Relaxed structures: P21/c HfO2(111) on I4/mmm XeF2(101)

1 cell of HfO2(111) on 3 of XeF2(101), with [1-10] along [1-3-1]; the film is strained by +3.3% and −0.1% in the plane and −1.1% along its normal. The learned potential PET-MAD placed the film on the substrate, for up to three pairs of terminations. DFT then relaxed up to 6 Å on each side of the interface, with the rest of the substrate held and the rest of the film rigid, and the same atoms of each slab alone.

The interface (36 F, 28 Hf, 56 O and 18 Xe atoms), relaxed in r2SCAN+rVV10:
138
Lattice="6.169 4.0714 0 -6.169 4.0714 0 0 0 53.76" pbc="T T F"
F -2.081 3.409 6.639
F 2.031 3.409 6.639
F -0.025 7.48 6.639
Xe -2.077 1.685 7.696
Xe 2.036 1.685 7.696
Xe -0.021 5.757 7.696
F -4.128 4.013 8.738
F -0.015 4.013 8.738
F 4.097 4.013 8.738
F -0.006 1.534 10.254
F -2.062 5.605 10.254
F 2.05 5.605 10.254
Xe -2.061 3.882 11.326
Xe 2.052 3.882 11.326
Xe -0.005 7.954 11.326
F -2.056 2.16 12.39
F 2.056 2.16 12.39
F 0 6.231 12.39
F -4.113 3.657 13.896
F 0 3.657 13.896
F 4.113 3.657 13.896
Xe 0 1.911 14.918
Xe -2.056 5.983 14.918
Xe 2.056 5.983 14.918
F 0 0.166 15.939
F -2.056 4.237 15.939
F 2.056 4.237 15.939
F -2.056 1.663 17.446
F 2.056 1.663 17.446
F 0 5.734 17.446
Xe -4.113 3.989 18.467
Xe 0 3.989 18.467
Xe 4.113 3.989 18.467
F 0 2.243 19.489
F -2.056 6.314 19.489
F 2.056 6.314 19.489
F -2.056 3.74 20.995
F 2.056 3.74 20.995
F 0 7.811 20.995
Xe 2.026 1.996 22.006
Xe -2.061 2.036 22.067
Xe 0.013 6.1 22.057
F -4.192 4.325 23.011
F 0.026 4.387 23.117
F 4.119 4.398 23.134
F -2.242 5.709 24.385
F 0.126 1.922 24.483
F 2.07 5.84 24.708
Xe -0.012 0.402 25.787
Xe 2.16 4.126 25.763
Xe -1.753 4.463 25.855
F 2.295 2.32 26.767
F -0.286 6.901 27.037
F -1.143 3.264 27.419
O 4.054 4.762 28.233
O 1.286 3.892 28.576
O -5.346 4.598 28.625
O -1.967 5.719 28.842
Hf 2.035 1.964 29.24
Hf 5.283 3.504 29.18
Hf -0.643 4.123 29.511
Hf 2.584 5.324 29.503
O 0.519 5.964 29.846
O -2.354 2.936 29.91
O 3.29 3.628 30.362
O 0.423 2.581 30.485
O -3.837 4.998 30.995
O 5.676 3.931 31.204
O -1.05 4.671 31.449
O 2.359 5.727 31.63
Hf -2.75 3.542 31.924
Hf 0.296 6.153 32.05
Hf 0.71 1.532 32.197
Hf 3.741 4.103 32.343
O -1.363 1.921 32.643
O 2.064 2.966 32.806
O -4.698 3.716 33.023
O -1.318 6.765 33.277
O 0.469 5.013 33.76
O -2.324 4.01 34.002
O 3.237 4.777 34.246
O 0.505 1.738 34.396
Hf 1.588 3.614 34.744
Hf -1.562 2.148 34.833
Hf -1.124 5.657 34.993
Hf -4.275 4.192 35.083
O 2.978 1.997 35.428
O 0.244 7.103 35.578
O -0.363 3.794 35.824
O -3.155 2.794 36.067
O -1.354 1.024 36.539
O 2.022 4.093 36.781
O -4.755 4.859 37.025
O -1.318 5.892 37.175
Hf -0.235 7.768 37.523
Hf 2.784 2.23 37.612
Hf 3.223 5.74 37.772
Hf 0.071 4.274 37.862
O 1.155 6.151 38.206
O -1.579 3.114 38.357
O 3.983 3.876 38.603
O 1.191 2.876 38.846
O -3.177 5.178 39.317
O -5.97 4.175 39.56
O -0.409 4.941 39.804
O 3.028 5.974 39.954
Hf -2.058 3.779 40.301
Hf 0.961 6.384 40.391
Hf 1.399 1.751 40.55
Hf 4.417 4.357 40.641
O -0.668 2.162 40.985
O 2.767 3.196 41.136
O -4.009 3.959 41.382
O -0.632 7.03 41.625
O 1.158 5.281 42.116
O -1.632 4.257 42.361
O 3.952 4.993 42.576
O 1.203 1.98 42.739
Hf 2.272 3.863 43.048
Hf -0.87 2.366 43.176
Hf -0.475 5.88 43.335
Hf -3.586 4.444 43.476
O -2.537 6.299 43.771
O 0.861 7.376 43.939
O 0.326 4.04 44.175
O -2.506 2.959 44.364
O -0.567 1.346 44.898
O 2.734 4.34 45.023
O -3.976 4.99 45.517
O -0.693 6.08 45.551
Hf 3.411 2.67 45.942
Hf -5.7 3.808 45.857
Hf -2.177 1.965 46.117
Hf 0.697 4.418 46.195
O 1.762 6.279 46.598
O -1.006 3.419 46.78
O 4.73 4.139 46.834
O 1.898 3.154 47.125

The strained slab of P21/c HfO2(111) alone (28 Hf and 56 O atoms), relaxed in r2SCAN+rVV10:
84
Lattice="6.169 4.0714 0 -6.169 4.0714 0 0 0 32" pbc="T T F"
O 4.086 4.801 6.573
O 1.254 3.822 6.866
O -5.343 4.54 6.937
O -1.945 5.748 7.107
Hf 5.281 3.539 7.507
Hf 1.998 1.92 7.583
Hf -0.65 4.153 7.843
Hf 2.575 5.292 7.752
O -2.36 2.969 8.186
O 0.511 5.956 8.155
O 3.266 3.624 8.671
O 0.399 2.553 8.809
O -3.838 4.998 9.334
O 5.661 3.928 9.524
O -1.041 4.659 9.764
O 2.36 5.732 9.92
Hf -2.755 3.52 10.224
Hf 0.3 6.154 10.361
Hf 0.696 1.526 10.521
Hf 3.722 4.098 10.647
O -1.375 1.915 10.959
O 2.047 2.967 11.119
O -4.71 3.702 11.337
O -1.331 6.757 11.584
O 0.458 5.008 12.07
O -2.336 4.005 12.312
O 3.225 4.772 12.557
O 0.493 1.733 12.707
Hf -1.574 2.143 13.144
Hf 1.577 3.609 13.054
Hf -1.135 5.652 13.303
Hf -4.287 4.187 13.394
O 2.966 1.992 13.738
O 0.232 7.098 13.889
O -0.375 3.789 14.134
O -3.167 2.789 14.377
O -1.365 1.019 14.849
O 2.01 4.088 15.091
O -4.767 4.854 15.336
O -1.33 5.887 15.486
Hf -0.246 7.763 15.833
Hf 2.772 2.225 15.923
Hf 3.211 5.735 16.082
Hf 0.059 4.269 16.172
O 1.143 6.146 16.517
O -1.591 3.109 16.668
O 3.971 3.871 16.913
O 1.179 2.871 17.156
O -3.188 5.173 17.628
O -5.982 4.17 17.87
O -0.421 4.936 18.114
O 3.016 5.969 18.265
Hf -2.069 3.774 18.612
Hf 0.949 6.379 18.702
Hf 1.388 1.746 18.861
Hf 4.405 4.352 18.951
O -0.68 2.157 19.296
O 2.755 3.191 19.446
O -4.021 3.954 19.692
O -0.644 7.025 19.935
O 1.146 5.276 20.426
O -1.643 4.252 20.672
O 3.94 4.988 20.886
O 1.191 1.975 21.05
Hf 2.26 3.858 21.358
Hf -0.882 2.361 21.486
Hf -0.486 5.875 21.646
Hf -3.598 4.439 21.786
O -2.549 6.294 22.081
O 0.85 7.371 22.25
O 0.314 4.035 22.485
O -2.518 2.954 22.675
O -0.578 1.341 23.208
O 2.722 4.335 23.333
O -3.987 4.985 23.827
O -0.705 6.075 23.862
Hf -5.712 3.803 24.168
Hf 3.399 2.665 24.253
Hf -2.189 1.96 24.428
Hf 0.685 4.413 24.505
O 1.75 6.274 24.909
O -1.018 3.414 25.09
O 4.718 4.134 25.145
O 1.886 3.149 25.436
